Relaxed surfaces of TiMo3Nb4 (Im-3m)

Miller indices refer to the conventional cell with roughly a = 6.5 Å. A slab's termination, or an adsorbate's site, needn't be the most stable one. Unless it was free, the lattice is the bulk crystal's, which may come from another functional.

A (110) slab with F added as an adsorbate (FMo12Nb16Ti4), relaxed in r2SCAN with the first 16 atoms held:
33
Lattice="3.727 5.2707 0 -7.4539 5.2707 0 0 0 21.6269" pbc="T T F"
Nb 0.902 1.276 6.207
Nb -2.766 3.995 6.207
Nb 2.825 3.995 6.207
Nb -0.961 6.547 6.207
Mo -1.899 1.342 6.281
Mo -5.555 3.928 6.281
Mo 0.035 3.928 6.281
Mo -3.762 6.613 6.281
Mo 0 0 8.422
Ti -3.727 2.635 8.422
Nb -0.932 2.635 8.422
Ti 1.863 2.635 8.422
Nb -4.659 5.271 8.422
Mo -1.863 5.271 8.422
Nb 0.932 5.271 8.422
Nb -2.795 7.906 8.422
Mo -1.836 1.298 10.728
Nb 0.936 1.327 10.729
Nb -2.807 3.943 10.739
Nb 2.788 3.945 10.729
Mo -5.611 3.968 10.712
Mo -3.718 6.582 10.727
Nb -0.926 6.603 10.74
Mo -0.012 3.961 10.751
Nb -0.936 2.597 12.933
Mo -3.771 2.667 12.858
Nb -4.672 5.286 12.915
Nb 0.967 5.283 12.932
Mo -5.545 7.874 12.888
Nb -2.813 7.914 12.915
Ti -7.44 5.262 12.984
Ti -1.918 5.31 13.012
F -0.641 4.405 14.291

A (110) slab with F added as an adsorbate (FMo12Nb16Ti4), relaxed in r2SCAN with the first 16 atoms held:
33
Lattice="3.727 5.2707 0 -7.4539 5.2707 0 0 0 21.6269" pbc="T T F"
Nb 0.902 1.276 6.207
Nb -2.766 3.995 6.207
Nb 2.825 3.995 6.207
Nb -0.961 6.547 6.207
Mo -1.899 1.342 6.281
Mo -5.555 3.928 6.281
Mo 0.035 3.928 6.281
Mo -3.762 6.613 6.281
Mo 0 0 8.422
Ti -3.727 2.635 8.422
Nb -0.932 2.635 8.422
Ti 1.863 2.635 8.422
Nb -4.659 5.271 8.422
Mo -1.863 5.271 8.422
Nb 0.932 5.271 8.422
Nb -2.795 7.906 8.422
Mo -1.852 1.31 10.744
Nb 0.944 1.335 10.749
Nb -2.803 3.943 10.723
Nb 2.783 3.936 10.749
Mo -5.602 3.961 10.744
Mo -0.026 3.972 10.721
Mo -3.701 6.57 10.721
Nb -0.924 6.599 10.723
Mo 1.863 2.635 12.82
Mo -3.727 2.635 12.894
Nb -0.964 2.654 12.887
Nb -4.63 5.246 12.887
Nb 0.903 5.295 12.887
Nb -2.763 7.887 12.887
Ti -1.863 5.271 12.961
Ti 0 0 13.219
F 0 0 15.025
